Relaxed structures from a DFT study of interstitial Li at the prismatic stacking fault on (11-20) in AlN (P63mc)

They can include metastable forms and reference structures, such as a clean host or a free molecule. Learned potentials proposed many of the starting structures, and made any amorphous part.

A guest at one site (Al120LiN120, charge +1), relaxed in r2SCAN:
241
Lattice="9.9579 0 0 0 10.7633 0 -2.4895 0 23.4933" pbc="T T T"
Al 0.013 0.899 0.724
N 3.093 0.897 0.716
Al 4.993 0.898 0.723
N 8.072 0.899 0.715
N 0.604 4.488 0.716
Al 2.503 4.486 0.722
N 5.583 4.486 0.716
Al 7.482 4.488 0.721
Al 0.014 6.281 0.721
N 3.094 6.278 0.718
Al 4.994 6.279 0.723
N 8.073 6.281 0.715
N 0.604 9.869 0.714
Al 2.503 9.868 0.729
N 5.584 9.869 0.719
Al 7.483 9.869 0.722
N 0.605 1.796 2.27
Al 2.505 1.797 2.273
N 5.584 1.796 2.269
Al 7.483 1.797 2.273
Al 0.015 3.59 2.272
N 3.095 3.589 2.269
Al 4.994 3.589 2.273
N 8.073 3.59 2.269
N 0.605 7.178 2.268
Al 2.505 7.177 2.274
N 5.585 7.177 2.27
Al 7.484 7.178 2.272
Al 0.015 8.971 2.272
N 3.095 8.97 2.273
Al 4.995 8.97 2.274
N 8.074 8.971 2.269
Al 0.016 0.898 3.823
N 3.095 0.899 3.822
Al 4.995 0.898 3.824
N 8.074 0.9 3.821
N 0.606 4.486 3.821
Al 2.505 4.488 3.823
N 5.585 4.486 3.822
Al 7.484 4.488 3.823
Al 0.016 6.279 3.823
N 3.095 6.281 3.823
Al 4.995 6.279 3.824
N 8.074 6.281 3.821
N 0.606 9.868 3.821
Al 2.505 9.87 3.825
N 5.585 9.868 3.823
Al 7.484 9.87 3.823
N 0.606 1.794 5.375
Al 2.506 1.799 5.374
N 5.585 1.794 5.376
Al 7.484 1.799 5.373
Al 0.016 3.587 5.373
N 3.095 3.592 5.376
Al 4.995 3.587 5.374
N 8.074 3.592 5.376
N 0.606 7.175 5.375
Al 2.506 7.18 5.374
N 5.585 7.175 5.376
Al 7.485 7.18 5.374
Al 0.016 8.968 5.372
N 3.096 8.973 5.377
Al 4.996 8.969 5.375
N 8.074 8.974 5.376
Al 0.014 0.888 6.92
N 3.095 0.906 6.928
Al 4.993 0.889 6.922
N 8.073 0.907 6.928
N 0.605 4.479 6.927
Al 2.504 4.497 6.922
N 5.584 4.479 6.929
Al 7.482 4.497 6.922
Al 0.014 6.27 6.921
N 3.095 6.288 6.929
Al 4.993 6.271 6.922
N 8.074 6.288 6.928
N 0.606 9.861 6.926
Al 2.504 9.878 6.921
N 5.585 9.861 6.929
Al 7.482 9.879 6.922
N 0.612 1.788 8.474
Al 2.504 1.819 8.476
N 5.59 1.788 8.478
Al 7.482 1.818 8.477
Al 0.013 3.568 8.476
N 3.102 3.598 8.476
Al 4.994 3.569 8.48
N 8.079 3.599 8.478
N 0.613 7.168 8.477
Al 2.505 7.199 8.48
N 5.592 7.17 8.478
Al 7.484 7.2 8.478
Al 0.015 8.948 8.474
Al 4.995 8.95 8.479
N 3.103 8.979 8.476
N 8.081 8.98 8.477
Al 0.021 0.901 9.992
Al 4.995 0.897 9.995
N 3.099 0.965 10.004
N 8.083 0.96 10.001
N 0.613 4.418 10.002
N 5.592 4.425 10.005
Al 2.509 4.487 9.995
Al 7.487 4.493 9.996
Al 0.021 6.273 9.994
N 3.103 6.342 10.004
Al 4.999 6.279 9.997
N 8.083 6.346 10.004
N 0.615 9.81 9.995
N 5.594 9.807 10.005
Al 2.512 9.873 9.992
Al 7.488 9.87 9.996
Al 2.504 0.895 11.799
Al 7.481 0.902 11.788
N 0.606 0.956 11.812
N 5.586 0.965 11.807
N 3.1 4.42 11.807
N 8.081 4.43 11.807
Al 0.019 4.483 11.797
Al 4.996 4.492 11.8
N 0.614 6.331 11.804
Al 2.511 6.272 11.799
N 5.593 6.346 11.808
Al 7.487 6.283 11.799
N 3.11 9.809 11.801
N 8.077 9.81 11.816
Al 0.014 9.87 11.777
Al 5.004 9.873 11.8
Al 0.002 1.819 13.321
N 3.08 1.787 13.336
Al 4.969 1.825 13.312
N 8.067 1.795 13.319
N 0.602 3.598 13.34
Al 2.496 3.572 13.323
N 5.582 3.599 13.334
Al 7.472 3.578 13.315
Al 0.007 7.182 13.309
N 3.103 7.163 13.332
Al 4.994 7.196 13.325
N 8.074 7.173 13.341
Al 2.519 8.938 13.301
N 0.626 8.955 13.282
N 5.588 8.986 13.345
Al 7.479 8.954 13.332
Al 7.416 0.922 14.827
Al 0.086 9.829 14.795
N 0.574 0.898 14.905
Al 2.49 0.893 14.883
N 5.546 0.91 14.883
Al 0.005 4.517 14.873
N 3.09 4.484 14.882
Al 4.987 4.495 14.882
N 8.065 4.467 14.888
N 0.595 6.305 14.883
Al 2.495 6.275 14.881
N 5.575 6.287 14.889
Al 7.47 6.258 14.882
N 3.062 9.858 14.881
Al 4.961 9.876 14.882
N 8.089 9.878 14.918
Li -1.097 0 16.444
N 3.062 1.8 16.439
Al 4.963 1.803 16.441
N 8.086 1.757 16.439
Al 0.084 1.901 16.44
Al 2.517 3.614 16.441
N 5.576 3.584 16.439
Al 7.476 3.578 16.441
N 0.616 3.652 16.439
Al 0.002 7.183 16.441
N 3.072 7.176 16.439
Al 4.969 7.166 16.441
N 8.059 7.155 16.439
Al 7.418 8.902 16.44
N 0.574 9 16.439
Al 2.491 8.968 16.441
N 5.547 8.971 16.439
N 0.573 0.891 17.976
Al 2.49 0.901 18
N 5.546 0.903 17.998
N -1.893 4.474 17.994
Al 0.006 4.509 18.009
N 3.09 4.491 17.999
Al 4.988 4.486 18.001
N 0.595 6.298 18
Al 2.497 6.284 18.003
N 5.575 6.28 17.992
Al 7.472 6.267 18.001
N -1.87 9.884 17.965
N 3.062 9.865 18
Al 4.964 9.867 18.001
Al 7.418 0.931 18.056
Al 0.086 9.82 18.088
N 3.072 1.795 19.548
N 0.594 3.59 19.544
N 5.574 3.59 19.55
N -1.892 7.181 19.542
N 5.579 8.977 19.54
Al 7.479 8.975 19.547
N -1.899 1.803 19.564
Al 0.002 1.798 19.557
Al 4.968 1.803 19.566
Al 2.495 3.594 19.556
Al 7.472 3.598 19.564
Al 0.007 7.162 19.572
N 3.095 7.173 19.552
Al 4.993 7.174 19.554
N 0.619 8.946 19.6
Al 2.52 8.96 19.577
N 0.596 0.897 21.099
Al 2.497 0.898 21.113
N 5.576 0.901 21.102
Al 7.474 0.901 21.123
N -1.889 4.491 21.104
Al 0.01 4.482 21.114
N 3.089 4.484 21.103
Al 4.988 4.489 21.111
N 0.602 6.272 21.11
Al 2.503 6.277 21.113
N 5.581 6.282 21.102
Al 7.479 6.284 21.111
N -1.89 9.87 21.094
Al 0.009 9.869 21.136
N 3.096 9.87 21.11
Al 4.994 9.87 21.112
N -1.888 1.797 22.659
Al 0.012 1.796 22.665
N 3.09 1.795 22.656
Al 4.989 1.798 22.665
N 0.602 3.586 22.657
Al 2.501 3.589 22.664
N 5.58 3.59 22.655
Al 7.479 3.592 22.664
N -1.885 7.179 22.655
Al 0.014 7.175 22.668
N 3.092 7.177 22.657
Al 4.992 7.178 22.662
N 0.604 8.969 22.667
Al 2.505 8.97 22.669
N 5.583 8.972 22.654
Al 7.481 8.97 22.662

A guest at one site (Al120LiN120, charge +1), relaxed in r2SCAN:
241
Lattice="9.9579 0 0 0 10.7633 0 -2.4895 0 23.4933" pbc="T T T"
Al 0.004 0.895 0.706
N 3.086 0.896 0.712
Al 4.985 0.897 0.706
N 8.063 0.898 0.715
N 0.599 4.485 0.717
Al 2.496 4.486 0.709
N 5.577 4.487 0.704
Al 7.478 4.487 0.702
Al 0.008 6.278 0.709
N 3.088 6.277 0.716
Al 4.988 6.282 0.704
N 8.066 6.279 0.715
N 0.596 9.866 0.716
Al 2.495 9.865 0.707
N 5.575 9.87 0.715
Al 7.475 9.868 0.708
Al 2.489 1.792 2.248
Al 4.982 3.587 2.235
N 0.591 1.791 2.27
N 5.569 1.796 2.273
Al 7.47 1.795 2.258
Al 0.009 3.586 2.259
N 3.083 3.587 2.276
N 8.069 3.586 2.262
N 0.597 7.174 2.27
Al 2.494 7.173 2.26
N 5.575 7.184 2.262
Al 7.476 7.18 2.258
Al 0.003 8.967 2.26
N 3.084 8.966 2.268
Al 4.983 8.974 2.258
N 8.062 8.972 2.269
Al -0.017 0.889 3.805
N 3.074 0.89 3.806
Al 4.974 0.894 3.814
N 8.045 0.898 3.823
N 0.594 4.479 3.831
Al 2.494 4.483 3.823
N 5.593 4.509 3.77
Al 7.494 4.497 3.794
Al 0.009 6.281 3.818
N 3.082 6.276 3.829
Al 4.981 6.294 3.8
N 8.069 6.284 3.819
N 0.589 9.866 3.822
Al 2.487 9.858 3.808
N 5.567 9.865 3.828
Al 7.468 9.863 3.816
Al 2.432 1.762 5.314
Al 5.062 3.635 5.282
N 0.561 1.788 5.375
N 5.546 1.8 5.397
Al 7.463 1.792 5.371
Al -0.021 3.588 5.369
N 3.103 3.574 5.406
N 8.035 3.593 5.372
N 0.591 7.174 5.381
Al 2.488 7.191 5.371
N 5.568 7.155 5.374
Al 7.47 7.173 5.369
Al 4.979 8.945 5.362
Al 0.004 8.968 5.371
N 3.08 8.984 5.38
N 8.063 8.966 5.374
Al 5.054 0.784 6.928
Al -0.024 0.883 6.929
N 3.1 0.941 6.93
N 8.034 0.897 6.93
Li 3.875 2.693 6.919
N 5.547 4.448 6.93
N 0.563 4.481 6.93
Al 7.463 4.494 6.929
Al 2.433 4.561 6.926
Al -0.017 6.283 6.929
N 3.076 6.306 6.931
Al 4.974 6.265 6.93
N 8.045 6.284 6.931
N 5.589 9.798 6.931
Al 7.488 9.848 6.929
N 0.591 9.867 6.931
Al 2.489 9.886 6.93
N 0.568 1.782 8.486
Al 2.432 1.787 8.549
N 5.554 1.791 8.464
Al 7.464 1.811 8.491
Al -0.018 3.57 8.494
N 3.111 3.58 8.451
N 8.048 3.597 8.486
N 5.577 7.149 8.487
N 0.599 7.168 8.48
Al 2.489 7.209 8.494
Al 7.471 7.192 8.496
Al 0.004 8.949 8.494
Al 4.979 8.926 8.503
N 3.088 8.99 8.482
N 8.071 8.972 8.487
Al 5.055 3.608 8.577
Al -0.012 0.886 10.025
Al 4.982 0.888 10.016
N 3.086 0.956 10.026
N 8.054 0.958 10.009
N 0.611 4.419 10.002
Al 2.507 4.487 10.007
Al 7.506 4.496 10.034
Al 0.016 6.281 10.016
N 3.097 6.337 10.002
Al 4.994 6.291 10.035
N 8.079 6.344 10.015
N 0.599 9.803 10.012
N 5.577 9.802 10.007
Al 2.494 9.862 10.026
Al 7.475 9.864 10.017
N 5.612 4.442 10.058
Al 2.493 0.886 11.834
Al 7.473 0.892 11.824
N 0.598 0.958 11.814
N 5.578 0.962 11.81
N 3.099 4.418 11.806
N 8.086 4.428 11.823
Al 0.022 4.489 11.823
Al 4.994 4.504 11.849
N 0.611 6.342 11.811
Al 2.504 6.275 11.82
Al 7.485 6.283 11.828
N 5.587 6.357 11.826
N 3.093 9.798 11.817
N 8.069 9.803 11.813
Al 0.008 9.865 11.825
Al 4.989 9.869 11.824
Al 0.004 1.816 13.341
N 3.093 1.784 13.342
Al 4.985 1.817 13.34
N 8.07 1.785 13.339
N 0.608 3.595 13.341
Al 2.499 3.565 13.339
N 5.587 3.598 13.348
Al 7.48 3.568 13.344
Al 0.01 7.196 13.341
N 3.095 7.165 13.341
N 8.077 7.17 13.345
Al 2.496 8.945 13.344
Al 7.476 8.95 13.343
N 0.604 8.977 13.342
N 5.584 8.984 13.344
Al 4.986 7.206 13.351
N 0.598 0.905 14.889
Al 2.496 0.887 14.9
N 5.577 0.907 14.89
Al 7.475 0.888 14.899
Al 0.009 4.495 14.898
N 3.09 4.477 14.888
Al 4.988 4.497 14.904
N 8.069 4.478 14.892
N 0.6 6.286 14.89
Al 2.497 6.268 14.899
N 5.579 6.288 14.894
Al 7.478 6.27 14.901
Al 0.007 9.877 14.899
N 3.087 9.859 14.891
Al 4.986 9.88 14.901
N 8.067 9.861 14.891
Al 0.01 1.797 16.447
N 3.09 1.792 16.443
Al 4.989 1.798 16.447
N 8.068 1.793 16.443
N 0.601 3.59 16.442
Al 2.5 3.585 16.446
N 5.58 3.591 16.445
Al 7.48 3.586 16.448
Al 0.011 7.179 16.447
N 3.09 7.174 16.442
Al 4.99 7.18 16.449
N 8.069 7.175 16.444
N 0.6 8.972 16.443
Al 2.5 8.967 16.447
N 5.579 8.974 16.443
Al 7.479 8.968 16.447
N 0.601 0.898 17.996
Al 2.5 0.896 17.998
N 5.58 0.898 17.997
Al 7.479 0.897 17.998
N -1.888 4.485 17.998
Al 0.011 4.487 17.998
N 3.09 4.485 17.995
Al 4.99 4.487 17.999
N 0.601 6.28 17.997
Al 2.5 6.278 17.997
N 5.58 6.28 17.998
Al 7.48 6.278 17.999
N -1.889 9.867 17.997
Al 0.011 9.868 17.998
N 3.09 9.867 17.997
Al 4.99 9.869 17.998
N -1.889 1.795 19.55
Al 0.01 1.795 19.548
N 3.09 1.795 19.549
Al 4.99 1.795 19.548
N 0.601 3.588 19.55
Al 2.5 3.588 19.546
N 5.58 3.588 19.55
Al 7.479 3.588 19.549
Al 0.011 7.177 19.549
N 3.09 7.177 19.549
Al 4.99 7.177 19.549
N 0.601 8.97 19.55
Al 2.5 8.97 19.548
Al 7.479 8.97 19.549
N -1.889 7.177 19.551
N 5.58 8.97 19.55
N 0.6 0.897 21.101
Al 2.499 0.897 21.098
N 5.579 0.897 21.102
Al 7.478 0.897 21.099
N -1.889 4.486 21.103
Al 0.01 4.486 21.099
N 3.09 4.487 21.099
Al 4.989 4.486 21.098
N 0.6 6.279 21.103
Al 2.5 6.28 21.097
N 5.579 6.279 21.103
Al 7.479 6.279 21.1
N -1.89 9.867 21.103
Al 0.01 9.867 21.099
N 3.089 9.868 21.103
Al 4.989 9.868 21.099
Al 0.008 1.794 22.647
Al 4.988 1.795 22.649
Al 2.498 3.588 22.642
Al 7.478 3.588 22.65
Al 4.988 7.177 22.649
Al 2.498 8.971 22.649
N -1.891 1.794 22.656
N 3.088 1.796 22.655
N 0.598 3.587 22.657
N 5.579 3.588 22.653
N -1.89 7.176 22.657
Al 0.009 7.176 22.65
N 3.089 7.178 22.653
N 0.599 8.969 22.656
N 5.577 8.97 22.656
Al 7.477 8.969 22.65

A guest at one site (Al120LiN120, charge +1), relaxed in r2SCAN:
241
Lattice="9.9579 0 0 0 10.7633 0 -2.4895 0 23.4933" pbc="T T T"
Al 0.015 0.895 0.719
N 3.095 0.895 0.716
Al 4.995 0.896 0.719
N 8.074 0.896 0.715
N 0.606 4.484 0.714
Al 2.505 4.485 0.718
N 5.585 4.485 0.718
Al 7.485 4.485 0.721
Al 0.016 6.277 0.718
N 3.095 6.277 0.714
Al 4.995 6.278 0.72
N 8.074 6.278 0.715
N 0.605 9.866 0.714
Al 2.505 9.866 0.718
N 5.584 9.867 0.715
Al 7.484 9.866 0.719
N 0.606 1.793 2.268
Al 2.506 1.794 2.27
N 5.585 1.794 2.268
Al 7.485 1.794 2.27
Al 0.016 3.586 2.269
N 3.096 3.587 2.267
Al 4.995 3.587 2.271
N 8.075 3.587 2.269
N 0.606 7.175 2.267
Al 2.506 7.176 2.268
N 5.586 7.176 2.268
Al 7.485 7.176 2.27
Al 0.016 8.968 2.269
N 3.096 8.969 2.267
Al 4.995 8.969 2.269
N 8.075 8.969 2.268
Al 0.016 0.895 3.82
N 3.096 0.897 3.821
Al 4.995 0.895 3.82
N 8.075 0.897 3.821
N 0.607 4.484 3.821
Al 2.506 4.486 3.818
N 5.586 4.484 3.821
Al 7.485 4.485 3.821
Al 0.016 6.277 3.82
N 3.096 6.279 3.819
Al 4.996 6.277 3.82
N 8.075 6.279 3.821
N 0.606 9.865 3.82
Al 2.506 9.867 3.819
N 5.585 9.866 3.82
Al 7.485 9.867 3.82
N 0.606 1.791 5.374
Al 2.506 1.797 5.37
N 5.585 1.791 5.375
Al 7.484 1.796 5.371
Al 0.016 3.584 5.371
N 3.096 3.59 5.372
Al 4.996 3.585 5.37
N 8.075 3.589 5.375
N 0.606 7.172 5.375
Al 2.506 7.179 5.368
N 5.585 7.174 5.374
Al 7.485 7.178 5.371
Al 0.016 8.966 5.37
N 3.095 8.972 5.374
Al 4.995 8.967 5.37
N 8.074 8.971 5.375
Al 0.012 0.886 6.917
N 3.093 0.906 6.928
Al 4.991 0.887 6.919
N 8.072 0.904 6.928
N 0.606 4.475 6.929
Al 2.504 4.495 6.913
N 5.585 4.477 6.926
Al 7.483 4.494 6.919
Al 0.014 6.266 6.918
N 3.095 6.287 6.924
Al 4.994 6.269 6.917
N 8.074 6.285 6.928
N 0.604 9.858 6.927
Al 2.502 9.879 6.917
N 5.583 9.86 6.927
Al 7.481 9.876 6.918
N 0.61 1.783 8.475
Al 2.502 1.816 8.477
N 5.587 1.784 8.478
Al 7.479 1.815 8.476
Al 0.015 3.564 8.478
N 3.104 3.596 8.469
Al 4.996 3.566 8.474
N 8.083 3.594 8.477
N 0.611 7.164 8.476
Al 2.502 7.204 8.466
N 5.593 7.169 8.473
Al 7.485 7.195 8.477
Al 0.012 8.943 8.473
Al 4.992 8.949 8.474
N 3.1 8.983 8.473
N 8.079 8.976 8.475
Al 0.01 0.885 9.983
Al 4.99 0.891 9.994
N 3.094 0.96 10.008
N 8.072 0.957 10.003
N 0.616 4.417 10.011
N 5.602 4.426 9.995
Al 2.51 4.503 9.968
Al 7.496 4.488 9.994
Al 0.021 6.274 9.997
Al 5.002 6.282 9.989
N 8.085 6.341 10.006
N 3.103 6.356 9.992
N 0.609 9.796 10.001
N 5.586 9.801 10.005
Al 2.505 9.867 9.993
Al 7.482 9.863 9.992
Al 2.499 0.887 11.801
Al 7.462 0.885 11.793
N 0.603 0.954 11.791
N 5.571 0.957 11.809
N 3.129 4.441 11.759
N 8.085 4.418 11.816
Al 0.023 4.485 11.81
Al 5.023 4.495 11.784
N 0.614 6.336 11.815
Al 2.51 6.29 11.783
N 5.596 6.343 11.803
Al 7.491 6.28 11.801
N 3.094 9.801 11.811
N 8.074 9.802 11.805
Al 0.01 9.86 11.792
Al 4.991 9.863 11.801
Al 2.571 3.607 13.241
Al -0.051 1.786 13.269
Al 4.98 1.81 13.326
N 8.043 1.781 13.332
N 5.565 3.596 13.332
Al 7.457 3.569 13.323
N 3.094 7.148 13.33
Al 0.005 7.208 13.323
Al 4.988 7.191 13.321
N 8.073 7.166 13.337
Al 2.496 8.925 13.315
Al 7.478 8.948 13.323
N 0.605 8.989 13.335
N 5.587 8.971 13.33
N 3.071 1.79 13.354
N 0.627 3.579 13.366
Al 2.57 0.783 14.889
N 0.617 0.939 14.888
N 5.551 0.896 14.887
Al 7.451 0.882 14.889
Li 1.392 2.692 14.898
N 3.063 4.447 14.887
Al 4.98 4.493 14.889
N 8.038 4.48 14.887
Al -0.05 4.561 14.891
N 0.592 6.305 14.887
Al 2.491 6.264 14.888
N 5.562 6.283 14.886
Al 7.457 6.282 14.889
N 3.105 9.797 14.886
Al 5.005 9.847 14.889
Al 0.005 9.885 14.888
N 8.065 9.866 14.886
N 3.062 1.799 16.421
Al 4.98 1.791 16.447
N 8.035 1.787 16.443
N 0.619 3.573 16.411
N 5.552 3.592 16.445
Al 7.453 3.587 16.448
Al 0.004 7.19 16.447
N 3.084 7.154 16.443
Al 4.987 7.172 16.449
N 8.065 7.173 16.436
N 0.597 8.983 16.438
N 5.58 8.965 16.444
Al 7.478 8.967 16.447
Al -0.051 1.761 16.503
Al 2.578 3.634 16.536
Al 2.496 8.944 16.455
N 0.591 0.889 18.011
Al 2.491 0.892 18.003
N 5.561 0.897 17.995
Al 7.457 0.888 18.012
N -1.889 4.478 17.987
Al 0.01 4.481 17.994
N 3.11 4.508 18.048
Al 5.01 4.496 18.024
N 0.598 6.275 17.988
Al 2.497 6.293 18.017
N 5.585 6.283 17.998
Al 7.483 6.28 18
N -1.895 9.865 17.996
Al 0.003 9.857 18.01
N 3.084 9.864 17.99
Al 4.985 9.861 18.001
N -1.893 1.79 19.548
N 3.085 1.795 19.545
N 0.6 3.586 19.541
N -1.887 7.173 19.547
N 0.6 8.964 19.55
N 5.578 8.971 19.549
Al 0.005 1.791 19.569
Al 4.986 1.794 19.56
Al 2.499 3.586 19.583
N 5.586 3.585 19.556
Al 7.483 3.585 19.558
Al 0.01 7.171 19.557
N 3.092 7.183 19.555
Al 4.993 7.179 19.56
Al 2.5 8.973 19.56
Al 7.478 8.966 19.557
N 0.602 0.895 21.106
Al 2.501 0.896 21.112
N 5.579 0.897 21.102
Al 7.478 0.894 21.111
N -1.885 4.484 21.101
Al 0.013 4.485 21.108
N 3.094 4.486 21.114
Al 4.994 4.485 21.115
N 0.605 6.276 21.101
Al 2.504 6.28 21.114
N 5.582 6.278 21.103
Al 7.482 6.277 21.108
N -1.888 9.865 21.101
Al 0.011 9.864 21.11
N 3.091 9.869 21.102
Al 4.991 9.867 21.11
N -1.886 1.793 22.655
Al 0.013 1.793 22.664
N 3.094 1.795 22.656
Al 4.993 1.794 22.662
N 0.604 3.586 22.653
Al 2.504 3.587 22.668
N 5.585 3.586 22.658
Al 7.484 3.586 22.661
N -1.885 7.175 22.654
Al 0.015 7.175 22.66
N 3.095 7.177 22.657
Al 4.994 7.176 22.662
N 0.604 8.968 22.655
Al 2.504 8.969 22.662
N 5.583 8.969 22.655
Al 7.482 8.968 22.66

A guest at one site (Al120LiN120, charge +1), relaxed in r2SCAN:
241
Lattice="9.9579 0 0 0 10.7633 0 -2.4895 0 23.4933" pbc="T T T"
Al 0.015 0.895 0.716
N 3.095 0.895 0.714
Al 4.995 0.896 0.716
N 8.074 0.896 0.715
N 0.605 4.484 0.714
Al 2.505 4.484 0.716
N 5.584 4.484 0.715
Al 7.484 4.484 0.716
Al 0.016 6.277 0.716
N 3.095 6.277 0.712
Al 4.994 6.277 0.717
N 8.074 6.277 0.715
N 0.606 9.866 0.714
Al 2.505 9.866 0.715
N 5.585 9.867 0.715
Al 7.484 9.866 0.716
N 0.605 1.793 2.268
Al 2.505 1.793 2.266
N 5.584 1.793 2.268
Al 7.484 1.793 2.267
Al 0.015 3.586 2.266
N 3.095 3.586 2.267
Al 4.994 3.586 2.267
N 8.074 3.587 2.268
N 0.605 7.175 2.268
Al 2.505 7.175 2.264
N 5.585 7.175 2.268
Al 7.484 7.175 2.267
Al 0.015 8.968 2.266
N 3.095 8.968 2.266
Al 4.995 8.968 2.266
N 8.074 8.968 2.268
Al 0.014 0.894 3.817
N 3.094 0.896 3.82
Al 4.994 0.894 3.818
N 8.073 0.896 3.821
N 0.605 4.483 3.82
Al 2.504 4.484 3.817
N 5.583 4.483 3.821
Al 7.483 4.485 3.817
Al 0.015 6.276 3.817
N 3.094 6.277 3.816
Al 4.994 6.276 3.816
N 8.073 6.278 3.821
N 0.605 9.865 3.821
Al 2.504 9.867 3.816
N 5.584 9.865 3.82
Al 7.483 9.867 3.818
N 0.603 1.79 5.375
Al 2.503 1.795 5.368
N 5.582 1.79 5.375
Al 7.482 1.795 5.369
Al 0.013 3.584 5.366
N 3.092 3.588 5.375
Al 4.992 3.582 5.368
N 8.071 3.589 5.375
N 0.603 7.172 5.376
Al 2.503 7.177 5.361
N 5.584 7.172 5.372
Al 7.483 7.178 5.369
Al 0.014 8.966 5.369
N 3.093 8.97 5.372
Al 4.994 8.966 5.367
N 8.072 8.971 5.376
Al 0.01 0.885 6.917
N 3.091 0.904 6.928
Al 4.99 0.885 6.917
N 8.07 0.904 6.928
N 0.601 4.477 6.925
Al 2.499 4.491 6.916
N 5.577 4.474 6.929
Al 7.476 4.493 6.915
Al 0.01 6.267 6.918
N 3.092 6.282 6.915
Al 4.991 6.266 6.911
N 8.071 6.284 6.929
N 0.602 9.857 6.929
Al 2.501 9.877 6.913
N 5.582 9.857 6.926
Al 7.48 9.875 6.918
Al 2.498 7.201 8.446
N 0.607 1.785 8.475
Al 2.5 1.81 8.478
N 5.584 1.783 8.478
Al 7.476 1.812 8.476
Al 0.004 3.562 8.462
N 3.091 3.594 8.483
Al 4.983 3.561 8.474
N 8.071 3.595 8.476
N 0.607 7.165 8.485
N 5.596 7.166 8.467
Al 7.486 7.199 8.475
Al 4.993 8.946 8.472
Al 0.01 8.95 8.479
N 3.099 8.975 8.469
N 8.078 8.978 8.479
Al 0.014 0.896 9.991
Al 4.997 0.886 9.996
N 3.099 0.951 10.005
N 8.077 0.961 10.005
N 0.598 4.42 9.992
N 5.574 4.418 10.005
Al 2.495 4.482 10
Al 7.466 4.484 9.987
Al 0.014 6.276 10.004
N 3.116 6.337 9.955
Al 5.012 6.269 9.974
N 8.075 6.34 10.013
N 0.608 9.805 10.008
N 5.587 9.795 10.003
Al 2.504 9.862 9.986
Al 7.483 9.869 9.998
Al -0.048 4.418 11.743
Al 2.585 6.375 11.71
Al 2.502 0.863 11.795
N 5.591 0.95 11.805
Al 7.485 0.893 11.803
N 0.608 0.978 11.806
N 8.043 4.409 11.804
N 3.069 4.46 11.83
Al 4.98 4.493 11.804
N 0.634 6.317 11.837
N 5.562 6.346 11.803
Al 7.46 6.275 11.801
N 3.092 9.772 11.799
N 8.074 9.803 11.81
Al 0.008 9.888 11.803
Al 4.993 9.86 11.8
N 3.113 1.728 13.331
Al 0.008 1.821 13.334
Al 5.006 1.788 13.33
N 8.073 1.791 13.337
Al 2.571 3.472 13.322
N 0.624 3.627 13.333
N 5.556 3.59 13.333
Al 7.449 3.558 13.331
Li 1.406 5.384 13.329
N 3.074 7.15 13.345
Al 4.983 7.199 13.336
N 8.047 7.167 13.332
Al -0.043 7.255 13.317
N 0.599 8.997 13.332
Al 2.491 8.95 13.338
N 5.572 8.977 13.338
Al 7.461 8.96 13.33
N 0.598 0.914 14.886
Al 2.495 0.871 14.904
N 5.579 0.9 14.891
Al 7.476 0.886 14.896
Al -0.051 4.461 14.948
N 3.062 4.486 14.867
Al 4.977 4.49 14.894
N 8.036 4.472 14.888
N 0.622 6.267 14.855
N 5.554 6.288 14.893
Al 7.454 6.27 14.894
N 3.086 9.847 14.893
Al 0.002 9.885 14.895
Al 4.987 9.873 14.898
N 8.065 9.858 14.884
Al 2.574 6.319 14.986
N 3.084 1.793 16.435
Al 4.986 1.792 16.448
N 8.064 1.79 16.441
Al 2.491 3.584 16.448
N 5.562 3.591 16.438
Al 0.012 7.173 16.436
N 8.07 7.166 16.43
N 0.599 8.967 16.432
N 5.586 8.977 16.444
Al 7.484 8.969 16.446
Al 0.004 1.787 16.456
N 0.591 3.582 16.454
Al 7.459 3.578 16.457
N 3.11 7.199 16.493
Al 5.011 7.189 16.47
Al 2.498 8.984 16.464
N 0.601 0.893 17.996
Al 2.5 0.901 18.006
N 5.579 0.9 17.995
Al 7.478 0.893 18.003
N -1.892 4.48 17.994
Al 0.006 4.483 18.014
N 3.086 4.486 17.991
Al 4.987 4.486 18.005
N 0.6 6.277 17.986
Al 2.499 6.277 18.029
N 5.586 6.277 18.002
Al 7.484 6.275 18.003
N -1.887 9.863 17.994
Al 0.011 9.863 18.003
N 3.092 9.874 18.003
Al 4.993 9.871 18.006
N -1.888 1.792 19.547
N 3.091 1.797 19.549
N 5.579 3.588 19.548
N -1.885 7.174 19.546
N 0.605 8.967 19.547
N 5.582 8.969 19.549
Al 0.011 1.791 19.557
Al 4.991 1.795 19.556
N 0.602 3.586 19.551
Al 2.501 3.587 19.557
Al 7.479 3.585 19.557
Al 0.013 7.176 19.554
N 3.094 7.177 19.56
Al 4.995 7.177 19.562
Al 2.504 8.972 19.56
Al 7.482 8.968 19.555
N 0.604 0.895 21.101
Al 2.504 0.897 21.108
N 5.583 0.897 21.101
Al 7.482 0.895 21.107
N -1.886 4.484 21.101
Al 0.013 4.484 21.109
N 3.093 4.485 21.102
Al 4.993 4.485 21.108
N 0.604 6.277 21.099
Al 2.503 6.278 21.114
N 5.584 6.278 21.104
Al 7.484 6.277 21.107
N -1.885 9.865 21.1
Al 0.014 9.865 21.106
N 3.094 9.868 21.104
Al 4.994 9.867 21.108
N -1.885 1.793 22.654
Al 0.015 1.793 22.658
N 3.094 1.794 22.655
Al 4.994 1.794 22.659
N 0.605 3.586 22.655
Al 2.505 3.587 22.659
N 5.584 3.587 22.655
Al 7.483 3.586 22.658
N -1.884 7.175 22.654
Al 0.015 7.175 22.657
N 3.095 7.176 22.658
Al 4.995 7.176 22.66
N 0.605 8.968 22.654
Al 2.505 8.969 22.66
N 5.584 8.969 22.655
Al 7.484 8.968 22.658
